Relaxed structures from a DFT study of the gas-phase oxidative addition Pt(acac)2 + NH3 → PtH(acac)2(NH2); acac: acetylacetonate

They can include metastable forms and fragments. Learned potentials proposed many of the starting structures.

A free molecule (10 C, 17 H, 1 N, 4 O and 1 Pt atoms, singlet), relaxed in ωB97X-D3(BJ):
33
pbc="F F F"
Pt 1.009 -0.185 0.643
C -3.356 0.062 1.083
H -3.53 0.858 0.345
H -4.123 -0.718 0.989
H -3.433 0.515 2.086
C -1.953 -0.477 0.922
O -1.065 0.378 0.68
C -1.751 -1.878 1.068
H -2.644 -2.475 1.254
C -0.553 -2.582 0.999
C -0.566 -4.083 1.155
H -0.113 -4.541 0.263
H -1.58 -4.479 1.295
H 0.057 -4.359 2.019
O 0.637 -2.125 0.809
C 0.639 0.307 -3.648
H -0.351 -0.162 -3.756
H 0.696 1.198 -4.286
H 1.388 -0.429 -3.979
C 0.874 0.619 -2.19
O 0.799 -0.379 -1.417
C 1.153 1.952 -1.81
H 1.174 2.691 -2.61
C 1.411 2.429 -0.521
C 1.695 3.896 -0.314
H 1.697 4.457 -1.257
H 2.669 4.008 0.185
H 0.93 4.313 0.36
O 1.444 1.756 0.569
H 2.5 -0.529 0.614
N 1.056 -0.073 2.622
H 1.494 0.816 2.857
H 1.696 -0.784 2.97
